Relaxed point defects in LiGaSe2 (Pna21)

Each is one defect in a periodic cell, named by the atoms that it adds and removes. Nearby atoms may have rearranged, and its site needn't be the most stable one. Unless it was free, the lattice is the bulk crystal's, which may come from another functional.

Li in place of one Se atom (Ga12Li13Se23, charge +3), relaxed in r2SCAN:
48
Lattice="-6.8771 0 6.5902 0 -8.2794 6.5902 6.8771 8.2794 6.5902" pbc="T T T"
Se 0.433 0.913 2.455
Ga -0.6 -1.041 3.347
Li 0.541 -3.23 5.372
Se -0.496 -0.945 5.797
Se -4.12 1.167 5.821
Se -0.683 3.129 5.757
Se 3.045 5.003 5.785
Se -0.67 -5.262 5.995
Se 2.795 1.002 5.969
Li -2.917 -0.981 6.465
Ga 0.405 1.166 6.477
Ga 3.985 2.985 6.749
Li 1.841 -1.083 7.5
Se 0.576 0.852 8.941
Se -2.939 2.987 9.02
Se -3.067 -5.054 9.104
Se -2.958 -1.055 9.069
Se 3.818 3.099 9.13
Se 0.621 5.252 9.114
Se 4.042 -1.197 9.18
Se 4.006 7.147 9.199
Se -6.318 -3.076 9.323
Li -0.745 -5.349 9.816
Li -4.09 -7.257 9.863
Li -0.451 3.068 9.874
Ga -3.986 -3.057 9.992
Li -4.179 0.988 10.024
Li 6.153 3.025 10.023
Ga 2.9 5.161 9.973
Ga 3.641 -3.289 10.133
Ga -0.965 -0.486 10.073
Li 2.894 0.958 10.102
Se -0.277 -0.999 12.238
Se -0.451 7.262 12.346
Se -3.878 -3.05 12.438
Se -0.655 2.966 12.437
Se 2.906 5.112 12.381
Se 2.86 1.096 12.579
Ga -6.397 -7.261 13.223
Ga -2.981 -5.17 13.168
Li 0.645 -3.181 13.184
Li -2.507 -1.057 13.216
Li 4.07 -1.049 13.259
Ga 0.575 1.079 13.25
Ga 3.905 3.142 13.274
Li 0.544 5.092 13.291
Se 0.391 0.994 15.645
Ga -0.407 -1.042 16.545

Li in place of one Se atom (Ga12Li13Se23, charge -1), relaxed in r2SCAN:
48
Lattice="-6.8771 0 6.5902 0 -8.2794 6.5902 6.8771 8.2794 6.5902" pbc="T T T"
Se 0.354 1.081 2.481
Ga -0.577 -0.969 3.337
Li 0.57 -3.185 5.451
Se 2.922 4.994 5.673
Se -0.503 -0.918 5.757
Se -4.089 1.16 5.84
Se -0.628 3.078 5.829
Se -0.655 -5.28 5.908
Se 2.817 1.033 5.919
Ga 3.919 3.088 6.634
Li -2.898 -0.962 6.683
Ga 0.502 1.137 6.662
Li 1.842 -1.303 7.77
Se 0.46 0.625 8.995
Se -2.952 -4.989 9.107
Se -2.84 3.082 9.063
Se 3.823 3.132 9.076
Se 4.038 7.156 9.117
Se 4.123 -1.1 9.209
Se -3.044 -0.98 9.175
Se 0.622 5.218 9.24
Se -6.359 -3.061 9.328
Ga 2.53 -3.203 9.679
Li -0.489 -4.735 9.839
Ga -0.607 -1.767 9.807
Li -3.947 -7.218 9.887
Ga -3.985 -2.966 9.937
Li -4.125 1.107 9.945
Li -0.48 2.905 9.94
Li 6.161 2.99 9.939
Ga 2.916 5.177 9.946
Li 2.808 0.953 9.951
Se -0.268 -0.973 12.297
Se -3.839 -3.09 12.421
Se 2.995 5.153 12.373
Se -0.451 7.291 12.384
Se 2.832 1.163 12.531
Se -0.624 3.017 12.524
Li 3.97 -1.12 13.085
Ga -6.362 -7.254 13.252
Ga -2.905 -5.199 13.302
Li 0.648 -3.082 13.294
Li -2.492 -0.981 13.258
Ga 0.517 1.024 13.283
Ga 3.935 3.14 13.281
Li 0.598 5.138 13.272
Se 0.556 0.995 15.713
Ga -0.487 -1.023 16.524

Li in place of one Se atom (Ga12Li13Se23, charge -3), loosely relaxed in r2SCAN:
48
Lattice="-6.8771 0 6.5902 0 -8.2794 6.5902 6.8771 8.2794 6.5902" pbc="T T T"
Ga -0.175 -0.671 3.441
Se -0.679 -5.263 5.667
Se 2.846 1.069 5.717
Se -0.542 2.861 5.656
Se 3.083 5.032 5.661
Se -0.436 -1.144 6.086
Li -2.949 -0.943 6.541
Li 0.753 -3.364 6.614
Ga 3.965 3.011 6.596
Ga 0.609 0.916 6.686
Ga 0.411 -7.176 7.09
Se -2.468 3.024 8.942
Se -2.856 -4.997 8.975
Se 1.037 -4.277 8.998
Se -3.396 -0.856 9.045
Se 0.536 0.92 9.037
Se 3.803 3.11 9.009
Se 4.023 -1.287 9.081
Se 0.685 5.235 9.054
Se -6.388 -3.058 9.211
Ga -0.747 -1.298 9.219
Se 4.156 7.198 9.199
Li -0.478 -6.268 9.646
Li -4.403 1.444 9.674
Li -4.051 -7.247 9.847
Ga 3.09 -3.448 9.811
Ga -4.097 -3.002 9.773
Li 6.198 3.065 9.775
Li 2.859 0.852 9.948
Ga 2.976 5.254 9.855
Li -0.223 3.08 9.99
Li -0.941 -3.58 10.425
Se -0.358 -1.052 12.147
Se -3.694 -3.184 12.21
Se 2.891 5.104 12.283
Se -0.41 7.258 12.283
Se -4.138 -7.082 12.389
Se 2.855 1.09 12.501
Se -0.584 2.937 12.509
Ga -2.816 -5.281 13.116
Li 0.664 -3.156 13.107
Li -2.665 -1.029 13.084
Ga 4.017 3.149 13.111
Li 4.146 -1.065 13.229
Ga 0.521 0.862 13.203
Li 0.537 5.144 13.26
Se 0.407 0.888 15.615
Ga -0.554 -1.153 16.52

Li in place of one Se atom (Ga12Li13Se23, charge +2, atomic moments summing to 0.5 μB), relaxed in r2SCAN:
48
Lattice="-6.8771 0 6.5902 0 -8.2794 6.5902 6.8771 8.2794 6.5902" pbc="T T T"
Se 0.561 0.996 2.414
Ga -0.439 -1.046 3.232
Li -1.581 1.377 4.179
Li 0.602 -3.009 5.492
Se -0.478 -0.746 5.657
Se -0.582 3.14 5.718
Se -3.981 1.227 5.796
Se 3.05 5.193 5.766
Se 2.893 1.206 5.889
Se -0.576 -5.148 6.056
Li -2.824 -0.943 6.575
Ga 0.609 1.211 6.628
Ga 4.04 3.164 6.672
Li -0.401 -4.826 8.765
Se 0.431 1.073 9.004
Se -3.049 3.182 9.002
Se -2.917 -5.084 9.063
Se -2.772 -1.074 9.083
Se 4.106 -1.013 9.14
Se 3.914 3.26 9.077
Se 0.662 5.339 9.11
Se 4.109 7.272 9.155
Se -6.192 -3.072 9.268
Li -4.199 -7.198 9.785
Ga -0.431 -1.051 9.823
Ga -3.821 -3.021 9.938
Li 2.788 1.122 9.891
Li -0.586 3.199 9.89
Ga 2.94 5.27 9.933
Li -3.96 0.989 9.977
Li 6.217 3.136 10.036
Ga 3.528 -3.059 10.074
Se -0.412 -0.88 12.27
Se -0.384 7.368 12.304
Se -3.818 -3.028 12.352
Se 2.836 1.167 12.439
Se -0.582 3.149 12.43
Se 3.019 5.193 12.351
Li 0.612 -2.994 13.139
Ga -6.277 -7.205 13.163
Ga -2.851 -5.05 13.164
Li -2.744 -0.906 13.17
Li 4.112 -0.901 13.192
Ga 0.521 1.134 13.151
Ga 3.908 3.144 13.204
Li 0.652 5.218 13.251
Se 0.376 1.104 15.577
Ga -0.425 -0.951 16.473

Ga in place of one Se atom (Ga13Li12Se23, charge +1), loosely relaxed in r2SCAN:
48
Lattice="-6.8771 0 6.5902 0 -8.2794 6.5902 6.8771 8.2794 6.5902" pbc="T T T"
Se 0.447 0.976 2.422
Ga -0.556 -0.997 3.345
Li 0.586 -3.161 5.452
Se 3.04 5.09 5.707
Se -0.484 -0.91 5.773
Se -4.055 1.171 5.798
Se -0.583 3.081 5.822
Se -0.635 -5.265 5.904
Se 2.861 1.106 5.884
Li -2.886 -0.975 6.54
Ga 0.564 1.097 6.608
Ga 3.994 3.099 6.638
Se -3.035 -5.004 9.009
Se 0.513 0.93 9.019
Se -2.849 3.107 9.013
Se 3.884 3.143 9.047
Se -3.136 -0.936 9.089
Se 0.703 5.271 9.095
Se 4.075 7.181 9.114
Se 4.238 -1.09 9.162
Se -6.333 -3.065 9.312
Ga 0.858 -2.436 9.329
Li -3.989 -7.233 9.842
Ga -0.902 -0.899 9.804
Ga 3.153 -3.124 9.863
Ga -3.985 -3.019 9.938
Li 2.918 0.961 9.926
Li 6.218 3.004 9.932
Li -0.456 3.143 9.9
Ga 2.967 5.185 9.897
Li -0.855 -5.484 9.974
Li -4.147 1.192 9.987
Se -0.417 -0.943 12.219
Se 2.99 5.13 12.313
Se -0.366 7.283 12.331
Se -3.821 -3.102 12.363
Se -0.593 3.054 12.448
Se 2.846 1.105 12.452
Li 4.108 -1.029 13.143
Ga -6.336 -7.24 13.185
Ga -2.888 -5.171 13.188
Li 0.652 -3.07 13.158
Li -2.734 -0.98 13.23
Ga 0.538 1.066 13.181
Ga 3.931 3.116 13.178
Li 0.632 5.139 13.281
Se 0.538 1.003 15.601
Ga -0.359 -1.023 16.502

Ga in place of one Se atom (Ga13Li12Se23, charge +3), loosely relaxed in r2SCAN:
48
Lattice="-6.8771 0 6.5902 0 -8.2794 6.5902 6.8771 8.2794 6.5902" pbc="T T T"
Ga -0.641 -1.605 3.725
Se -0.758 -4.857 5.5
Se 2.958 5.13 5.828
Se -4.183 1.154 5.936
Se -0.674 2.994 5.881
Se -0.423 -1.049 5.972
Se 2.753 1.067 5.965
Li -2.84 -1.057 6.562
Li 0.708 -3.174 6.744
Ga 0.487 1.093 6.739
Ga 3.803 3.08 6.705
Ga -5.813 0.148 8.018
Se -2.856 -5.155 8.981
Se -6.05 -2.868 8.98
Se -2.79 -1.11 9.124
Se 0.411 1.052 9.137
Se 3.797 3.097 9.097
Se -3.111 3.154 9.074
Se 0.623 -2.971 9.241
Se 4.042 -1.119 9.228
Se 0.6 5.192 9.192
Se 4.183 7.045 9.223
Li -3.789 -7.346 9.923
Ga -3.784 -3.143 9.918
Li -0.552 -5.035 9.974
Ga 2.897 -3.086 10.018
Ga -0.497 -0.98 9.983
Li 2.782 0.96 9.96
Li -0.727 3.139 9.999
Ga 2.874 5.107 9.977
Li -3.652 0.995 10.162
Ga -6.456 -6.828 11.664
Se -3.88 -3.16 12.307
Se -0.507 -0.91 12.415
Se 2.858 5.156 12.38
Se 2.806 1.115 12.512
Se -0.726 3.084 12.606
Li 0.454 5.272 12.972
Ga 0.503 1.128 13.126
Ga 3.908 3.15 13.148
Li 0.548 -3.11 13.204
Ga -2.938 -5.128 13.26
Li -2.867 -1.023 13.289
Li 3.997 -1.013 13.254
Se 0.594 0.875 15.79
Li -0.613 3.26 15.838
Ga -0.562 -1.16 16.51
Se -0.51 -0.659 18.977

Ga in place of one Se atom (Ga13Li12Se23, charge +5), loosely relaxed in r2SCAN:
48
Lattice="-6.8771 0 6.5902 0 -8.2794 6.5902 6.8771 8.2794 6.5902" pbc="T T T"
Se 0.406 0.891 2.547
Ga -0.53 -1.091 3.414
Li 0.736 -3.426 5.352
Se 3.121 5 5.791
Se 2.671 1.13 5.918
Se -0.21 -1.003 5.995
Se -0.618 -5.245 6.183
Li -2.867 -1.055 6.275
Ga 0.307 1.32 6.653
Ga 2.211 -1.13 6.771
Ga 4.113 2.995 6.787
Se -2.923 -1.003 8.892
Se 3.211 -1.158 8.972
Se -3.187 3.076 8.99
Se 0.581 5.289 9.043
Se -3.097 -5.062 9.085
Se 0.3 1.283 9.06
Se 3.845 3.07 9.144
Se -6.346 -3.137 9.37
Se 4.019 7.169 9.413
Li -0.71 -5.23 9.636
Ga -3.968 -2.985 9.735
Li -4.186 -7.176 9.84
Ga -0.99 -0.409 10.024
Li -4.181 0.922 9.957
Li -0.787 3.339 9.98
Ga 2.918 5.098 9.975
Ga 3.198 -3.235 10.061
Li 2.593 1.111 10.095
Li 6.111 2.975 10.224
Se -3.618 -2.963 12.216
Se -0.274 -1.014 12.155
Se -0.764 -5.111 12.293
Se -4.151 -7.117 12.394
Se 2.879 5.032 12.372
Se -0.417 7.244 12.394
Se -0.581 2.946 12.464
Se 2.925 1.005 12.562
Li 0.744 -3.201 13.047
Ga -3.024 -5.208 13.172
Ga 0.631 1.006 13.182
Ga -6.381 -7.286 13.323
Ga 3.899 3.075 13.271
Li 4.087 -1.069 13.415
Li 0.55 5.052 13.353
Li -1.747 -1.835 13.993
Se 0.249 1.016 15.59
Ga 0.103 -0.98 16.723

Ga in place of one Se atom (Ga13Li12Se23, charge -1), relaxed in r2SCAN:
48
Lattice="-6.8771 0 6.5902 0 -8.2794 6.5902 6.8771 8.2794 6.5902" pbc="T T T"
Ga 0.422 1.424 2.604
Ga -0.253 -0.902 3.263
Se -0.688 -5.222 5.616
Se 2.953 5.084 5.715
Se -0.487 -1.041 5.789
Se -4.126 1.087 5.787
Se 2.796 1.041 5.96
Se -0.643 3.022 5.985
Li 0.589 -3.194 6.468
Li -2.884 -1.013 6.519
Ga 0.454 0.959 6.631
Ga 3.913 3.069 6.626
Ga 0.401 -7.158 6.743
Se -2.8 -5.191 8.973
Se 0.647 -2.929 9.044
Se -3.069 3.115 9.023
Se 3.847 3.141 9.025
Se -6.186 -3.123 9.118
Se -2.837 -1.167 9.111
Se 4.07 -1.157 9.102
Se 0.423 1.032 9.059
Se 0.648 5.248 9.113
Se 4.188 7.115 9.134
Li 6.255 3.079 9.716
Li -3.969 -7.34 9.825
Ga -3.925 -3.224 9.85
Li -0.656 3.182 9.846
Ga 2.906 -3.111 9.892
Ga -0.526 -1 9.864
Li 2.824 0.963 9.864
Ga 2.96 5.219 9.896
Li -3.746 0.96 10.119
Li -0.595 -4.718 10.163
Se -3.86 -3.233 12.277
Se -0.463 -0.992 12.285
Se 2.901 5.098 12.318
Se -0.466 7.315 12.267
Se 2.808 1.105 12.41
Se -0.68 3.002 12.415
Ga 3.995 3.114 13.111
Ga -2.977 -5.285 13.176
Li 0.598 -3.116 13.197
Li -2.822 -1.107 13.166
Li 4.064 -1.036 13.187
Ga 0.516 1.034 13.171
Li 0.525 5.171 13.17
Se 0.484 0.933 15.57
Ga -0.512 -1.073 16.494

Ga in place of one Se atom (Ga13Li12Se23, charge -3), relaxed in r2SCAN:
48
Lattice="-6.8771 0 6.5902 0 -8.2794 6.5902 6.8771 8.2794 6.5902" pbc="T T T"
Se 0.388 1.083 2.276
Ga -0.773 -0.657 3.827
Li 0.713 -3.355 5.464
Se 2.891 5.031 5.521
Se -0.711 -5.405 5.563
Se -3.962 1.017 5.751
Se -0.528 2.819 5.845
Se 2.809 1.088 5.908
Ga 3.878 3.145 6.589
Se -0.089 -1.392 6.684
Li -2.637 -1.047 6.749
Ga 0.606 0.933 6.951
Ga 0.329 -3.066 8.603
Se 3.982 7.076 8.896
Se -3.039 -5.058 8.961
Se -2.91 3.139 8.988
Se 3.82 3.179 9.015
Se 0.577 5.241 9.139
Se 4.153 -1.012 9.16
Se -2.953 -0.932 9.264
Se 0.464 1.144 9.315
Se -6.291 -2.897 9.434
Ga 2.666 -3.03 9.521
Li 6.252 3.175 9.618
Li -3.898 -7.343 9.768
Li -0.664 -5.192 9.802
Ga 2.882 5.24 9.845
Ga -3.941 -2.992 9.881
Ga -0.467 -1.149 9.928
Li 2.863 1.012 9.927
Li -4.219 1.151 9.895
Li -0.654 3.228 10.041
Se -3.67 -3.254 12.302
Se 3.02 5.176 12.304
Se -0.395 7.265 12.311
Se -0.446 -0.919 12.447
Se 2.805 1.15 12.46
Se -0.611 3.119 12.602
Li 3.994 -1.127 12.968
Ga -6.296 -7.222 13.127
Ga 3.984 3.133 13.148
Ga -2.806 -5.326 13.207
Li 0.597 -3.145 13.163
Li -2.803 -1.002 13.235
Ga 0.519 1.068 13.278
Li 0.666 5.236 13.444
Se 0.575 1.023 15.69
Ga -0.471 -1 16.486

Ga in place of one Se atom (Ga13Li12Se23, charge +2, atomic moments summing to 0.6 μB), loosely relaxed in r2SCAN:
48
Lattice="-6.8771 0 6.5902 0 -8.2794 6.5902 6.8771 8.2794 6.5902" pbc="T T T"
Ga -0.51 -0.992 3.487
Se -0.701 -4.968 5.648
Se -4.042 1.163 5.778
Se 2.988 5.14 5.789
Se -0.463 -0.979 5.881
Se 2.748 1.1 5.945
Se -0.632 3.029 5.901
Li -2.846 -1.028 6.562
Li 0.692 -3.071 6.672
Ga 0.468 1.061 6.74
Ga 3.843 3.094 6.692
Ga -5.646 -0.412 8.144
Se -2.863 -5.145 8.993
Se -3.116 3.16 9.024
Se -6.143 -2.985 9.085
Se -2.824 -1.104 9.137
Se 0.406 1.045 9.144
Se 3.777 3.121 9.089
Se 0.598 -2.968 9.205
Se 4.015 -1.11 9.192
Se 0.605 5.196 9.188
Se 4.128 7.095 9.165
Li 6.176 3.237 9.631
Li -3.9 -7.328 9.778
Ga -3.86 -3.153 9.897
Li -0.563 -5.037 9.99
Ga 2.885 -3.086 9.974
Ga -0.506 -0.981 10
Li 2.778 0.979 9.971
Li -0.733 3.137 9.968
Ga 2.907 5.169 9.964
Li -3.783 1.031 10.104
Ga -6.373 -6.936 11.898
Se -3.872 -3.128 12.297
Se -0.487 -0.934 12.428
Se 2.905 5.15 12.374
Se 2.782 1.121 12.517
Se -0.716 3.052 12.544
Li 0.53 5.155 13.109
Ga -2.928 -5.113 13.199
Li 0.601 -3.104 13.218
Li -2.864 -0.992 13.245
Li 4.001 -0.99 13.245
Ga 0.486 1.112 13.219
Ga 3.91 3.131 13.17
Se 0.469 0.924 15.791
Ga -0.583 -1.165 16.49
Se -0.481 -0.79 18.945

Ga in place of one Se atom (Ga13Li12Se23, charge +4, atomic moments summing to 0.7 μB), loosely relaxed in r2SCAN:
48
Lattice="-6.8771 0 6.5902 0 -8.2794 6.5902 6.8771 8.2794 6.5902" pbc="T T T"
Se 0.381 0.967 2.461
Ga -0.619 -0.999 3.338
Li 0.5 -3.188 5.427
Se -0.477 -0.853 5.796
Se 3.183 5.033 5.834
Se 2.677 1.105 5.941
Se -0.691 -5.227 6.026
Li -2.932 -1.024 6.4
Ga 0.286 1.312 6.509
Ga 0.438 -7.237 6.643
Ga 4.058 2.983 6.802
Ga 2.133 -1.003 7.281
Se -2.965 -1.026 9
Se 0.522 0.921 8.951
Se -3.006 3.033 9.012
Se 0.586 5.283 9.044
Se -3.108 -5.039 9.081
Se 4.049 -1.17 9.165
Se 3.827 3.097 9.159
Se 3.967 7.17 9.248
Se -6.373 -3.049 9.337
Li -0.754 -5.223 9.747
Li -4.111 -7.224 9.861
Ga -4.023 -3.015 9.865
Li -0.506 3.131 9.88
Li -4.216 0.96 9.962
Ga 2.876 5.154 9.963
Ga -0.995 -0.493 10.074
Li 2.832 0.997 10.111
Li 6.15 3.045 10.078
Ga 3.583 -3.256 10.152
Se -0.334 -1.009 12.237
Se -0.776 -5.011 12.35
Se -3.885 -3.03 12.347
Se -4.165 -7.132 12.405
Se -0.641 2.922 12.425
Se 2.835 5.087 12.363
Se -0.452 7.27 12.353
Se 2.852 1.064 12.574
Li 0.831 -3.141 13.071
Ga -3.089 -5.193 13.156
Li 4.099 -0.991 13.324
Ga 0.569 1.033 13.25
Ga 3.865 3.128 13.252
Li 0.489 5.068 13.309
Li -1.804 -2.365 13.729
Se 0.381 1.043 15.643
Ga -0.318 -0.991 16.574

Ga in place of one Se atom (Ga13Li12Se23, charge -2, atomic moments summing to 0.5 μB), relaxed in r2SCAN:
48
Lattice="-6.8771 0 6.5902 0 -8.2794 6.5902 6.8771 8.2794 6.5902" pbc="T T T"
Se 0.387 1.102 2.278
Ga -0.773 -0.685 3.793
Li 0.77 -3.345 5.358
Se 2.874 5.012 5.522
Se -0.676 -5.349 5.612
Se -3.984 1.002 5.722
Se -0.528 2.762 5.849
Se 2.806 1.051 5.917
Ga 3.868 3.113 6.593
Se -0.059 -1.458 6.676
Li -2.625 -1.055 6.709
Ga 0.607 0.877 6.949
Ga 0.507 -2.731 8.773
Se -2.931 -5.014 8.95
Se 3.987 7.084 8.882
Se -2.895 3.083 8.967
Se 3.789 3.165 9.011
Se 0.574 5.247 9.124
Se 4.111 -1.081 9.19
Se -2.985 -0.908 9.244
Se 0.45 1.114 9.318
Se -6.275 -2.912 9.379
Ga 2.788 -3.158 9.583
Li -3.911 -7.31 9.727
Li 6.219 3.175 9.658
Ga 2.883 5.25 9.834
Li -0.577 -5.145 9.851
Ga -3.935 -3.008 9.852
Li 2.85 0.985 9.944
Li -4.256 1.147 9.934
Ga -0.635 -1.033 10.03
Li -0.627 3.226 10.027
Se -3.634 -3.257 12.277
Se 3.01 5.183 12.291
Se -0.419 7.278 12.312
Se -0.479 -0.92 12.482
Se 2.795 1.164 12.471
Se -0.643 3.113 12.569
Li 3.981 -1.111 12.958
Ga -6.305 -7.221 13.125
Ga 3.988 3.151 13.131
Ga -2.823 -5.351 13.156
Li 0.561 -3.188 13.155
Li -2.832 -1.025 13.274
Ga 0.503 1.092 13.274
Li 0.65 5.225 13.396
Se 0.53 1.026 15.681
Ga -0.482 -1.016 16.493

Ga in place of one Li atom (Ga13Li11Se24, charge +2), relaxed in r2SCAN:
48
Lattice="-6.8771 0 6.5902 0 -8.2794 6.5902 6.8771 8.2794 6.5902" pbc="T T T"
Se 0.465 0.942 2.468
Ga -0.524 -1.119 3.217
Se -0.424 -1.078 5.744
Se 2.968 5.108 5.694
Se -4.052 1.109 5.815
Se 2.823 1.1 5.842
Se -0.642 2.97 5.819
Se -0.579 -5.135 5.889
Ga 0.629 -3.116 6.611
Li -2.857 -1.02 6.613
Ga 3.958 3.101 6.602
Ga 0.58 1.049 6.657
Se 0.47 0.969 9.042
Se -2.981 3.127 9.041
Se 3.87 3.166 9.018
Se -2.973 -5.094 9.062
Se -6.269 -3.085 9.087
Se 0.648 -3.039 9.059
Se 4.086 -1.098 9.107
Se 0.62 5.262 9.148
Se -2.839 -1.107 9.154
Se 4.06 7.172 9.151
Li -4.059 -7.266 9.843
Ga -4 -3.088 9.84
Li 6.243 3.103 9.846
Li -0.603 -5.207 9.868
Ga 3.049 -3.09 9.888
Ga -0.554 -1.002 9.895
Li -4.051 1.004 9.913
Li 2.862 1.009 9.899
Li -0.587 3.133 9.876
Ga 2.914 5.179 9.891
Se -0.386 -1.014 12.284
Se 2.964 5.167 12.319
Se -0.498 7.405 12.308
Se -3.954 -3.171 12.354
Se 2.853 1.161 12.442
Se -0.639 3.02 12.406
Li 0.553 5.192 13.095
Ga -6.295 -7.247 13.248
Ga -2.908 -5.256 13.246
Li 0.613 -3.174 13.202
Li -2.768 -0.969 13.167
Li 4.01 -1.004 13.18
Ga 0.531 1.064 13.173
Ga 3.87 3.179 13.245
Se 0.454 0.991 15.586
Ga -0.49 -1.019 16.474

One interstitial Li atom (Ga24Li25Se48, charge +1), relaxed in r2SCAN:
97
Lattice="6.8771 8.2794 -6.5902 6.8771 -8.2794 -6.5902 -13.7542 0 -6.5902" pbc="T T T"
Se 0.479 0.97 -17.321
Li 2.881 1.027 -16.498
Ga -0.476 -1.061 -16.445
Se 3.161 -3.131 -14.086
Se 6.463 -0.967 -14.059
Se -3.848 -3.174 -14.023
Se -0.444 -1.021 -14.002
Se -4.117 1.209 -13.989
Se -3.866 5.157 -14.049
Se 2.806 1.131 -13.948
Se -0.621 3.006 -13.947
Li 0.864 -3.105 -13.29
Li -2.907 -0.841 -13.349
Ga -6.414 -7.259 -13.152
Ga -2.998 -5.294 -13.245
Li -6.262 -3.119 -13.19
Li 4.101 -0.952 -13.195
Li 10.914 -1.01 -13.168
Ga 0.524 1.037 -13.152
Ga -6.387 1.075 -13.171
Ga 7.406 1.053 -13.172
Ga -2.912 3.136 -13.183
Ga 3.958 3.104 -13.159
Li -6.248 5.151 -13.176
Li 0.62 5.159 -13.214
Li -1.632 -3.071 -12.12
Se 0.496 -7.285 -10.756
Se -2.923 -5.066 -10.795
Se 3.914 -5.129 -10.768
Se -6.393 0.995 -10.753
Se 7.334 0.992 -10.755
Se -2.945 3.165 -10.769
Se 10.786 3.186 -10.762
Se 0.657 -2.999 -10.672
Se -2.749 -1.159 -10.716
Se 0.489 1.003 -10.735
Se 3.907 3.171 -10.747
Se 0.664 5.269 -10.663
Se -2.759 7.193 -10.659
Se -6.244 -3.014 -10.638
Se 7.537 -3.023 -10.618
Se 4.1 -1.107 -10.649
Se 10.981 -1.097 -10.602
Se -6.198 5.249 -10.613
Li -7.473 -5.159 -9.899
Li -0.537 -5.171 -9.852
Li 6.293 -5.152 -9.887
Ga 2.995 -3.102 -9.895
Ga 9.834 -3.084 -9.882
Ga -7.374 -1.011 -9.881
Ga 6.396 -1.031 -9.873
Li -4.005 1.011 -9.944
Li 2.875 1.02 -9.878
Li 9.715 1.047 -9.938
Li -7.457 3.138 -9.881
Li 6.292 3.148 -9.896
Li -0.57 3.162 -9.899
Ga -3.883 5.2 -9.908
Ga 2.946 5.196 -9.873
Ga -0.469 7.245 -9.886
Ga -3.981 -3.091 -9.849
Ga -0.457 -1.004 -9.847
Se 2.991 -3.153 -7.484
Se -3.864 -3.137 -7.452
Se 6.453 -0.965 -7.457
Se -7.297 -0.938 -7.464
Se 2.984 5.127 -7.454
Se -0.447 -0.974 -7.449
Se -10.994 1.035 -7.377
Se -4.062 1.146 -7.385
Se -0.585 3.021 -7.351
Se 6.413 7.28 -7.447
Se 2.822 -7.157 -7.334
Se 6.257 -5.25 -7.333
Se -0.629 -5.245 -7.336
Se 2.829 1.112 -7.331
Se -7.526 3.084 -7.304
Se 6.233 3.052 -7.344
Ga 3.955 -5.167 -6.585
Li 0.616 -3.127 -6.594
Li -9.66 -1.017 -6.602
Li -2.83 -0.969 -6.589
Li 4.068 -1.012 -6.613
Ga 0.541 1.042 -6.569
Ga -6.337 1.075 -6.577
Ga -2.867 3.089 -6.596
Ga 3.946 3.114 -6.575
Li 0.614 5.16 -6.588
Se 0.46 0.981 -4.156
Se -2.782 -1.108 -4.051
Se 4.1 -1.102 -4.066
Se 3.914 3.172 -4.149
Se 0.663 -3.011 -4.049
Ga 2.953 -3.077 -3.286
Ga -0.493 -1.042 -3.281
Li -4.008 1.006 -3.289
Li 2.844 1.009 -3.348

Li in place of one Ga atom (Ga23Li25Se48, charge -2), loosely relaxed in r2SCAN:
96
Lattice="6.8771 8.2794 -6.5902 6.8771 -8.2794 -6.5902 -13.7542 0 -6.5902" pbc="T T T"
Se 0.458 0.967 -17.284
Li 2.778 1.024 -16.514
Ga -0.46 -0.974 -16.425
Se -3.859 -3.188 -14.058
Se 3.02 -3.149 -14.056
Se 6.441 -0.969 -14.058
Se -3.889 5.122 -14.054
Se -0.477 -1.018 -13.983
Se -4.075 1.113 -13.947
Se 2.802 1.101 -13.929
Se -0.636 3.017 -13.924
Li -6.376 -7.206 -13.184
Ga -2.912 -5.275 -13.245
Li -6.274 -3.172 -13.224
Li 0.647 -3.123 -13.186
Li -2.859 -1.034 -13.192
Li 4.066 -1.001 -13.198
Li 11.02 -0.991 -13.228
Ga -6.374 1.042 -13.187
Ga 0.497 1.014 -13.182
Ga 7.434 1.052 -13.184
Ga -2.934 3.104 -13.182
Ga 3.946 3.078 -13.169
Li 0.617 5.135 -13.194
Li -6.294 5.182 -13.201
Se 0.477 -7.309 -10.763
Se -2.955 -5.126 -10.782
Se 3.892 -5.104 -10.754
Se -6.42 0.963 -10.764
Se 0.462 0.978 -10.753
Se 7.343 0.984 -10.759
Se -2.987 3.162 -10.757
Se 10.778 3.167 -10.783
Se 7.536 -3.025 -10.668
Se 4.097 -1.115 -10.651
Se 3.898 3.162 -10.749
Se -2.794 7.165 -10.652
Se -6.232 -3.05 -10.648
Se 0.642 -3.018 -10.65
Se -2.806 -1.116 -10.639
Se 10.993 -1.124 -10.643
Se 0.636 5.244 -10.642
Se -6.25 5.252 -10.619
Li -7.473 -5.237 -9.907
Li -0.599 -5.156 -9.915
Li 6.28 -5.147 -9.854
Ga -3.933 -3.133 -9.903
Ga 2.932 -3.08 -9.861
Ga 9.833 -3.078 -9.874
Ga -7.379 -1.069 -9.887
Ga 6.397 -1.053 -9.891
Ga -0.507 -1.039 -9.885
Li -4.04 1.009 -9.903
Li 2.846 1.007 -9.906
Li 9.751 1.005 -9.931
Li -7.476 3.119 -9.887
Li -0.605 3.123 -9.904
Li 6.299 3.15 -9.91
Ga -3.963 5.189 -9.893
Ga 2.937 5.2 -9.884
Ga -0.508 7.235 -9.889
Se -3.884 -3.182 -7.472
Se 2.891 -3.108 -7.461
Se -7.283 -0.989 -7.468
Se -0.469 -0.96 -7.469
Se 6.438 -0.986 -7.468
Se 2.974 5.128 -7.464
Se 6.453 7.239 -7.489
Se -0.644 -5.27 -7.36
Se 6.217 -5.158 -7.388
Se -10.879 1.099 -7.368
Se -4.053 1.119 -7.352
Se 2.801 1.122 -7.361
Se -0.632 3.022 -7.354
Se 6.24 3.026 -7.354
Se 2.832 -7.116 -7.34
Se -7.44 3.061 -7.334
Ga 4.029 -5.086 -6.636
Li 0.548 -3.124 -6.629
Li -9.703 -0.957 -6.641
Li -2.844 -1.022 -6.623
Li 4.044 -1.011 -6.618
Ga -6.358 1.056 -6.601
Ga -2.921 3.105 -6.578
Ga 3.943 3.111 -6.585
Li 0.603 5.153 -6.618
Ga 0.514 1.041 -6.548
Se 0.434 0.946 -4.157
Se 3.887 3.157 -4.172
Se 0.66 -3.039 -4.114
Se -2.799 -1.129 -4.094
Se 4.084 -1.122 -4.065
Ga 2.932 -3.117 -3.307
Li -4.01 0.999 -3.292
Li 2.835 1.006 -3.252
Ga -0.514 -1.109 -3.216
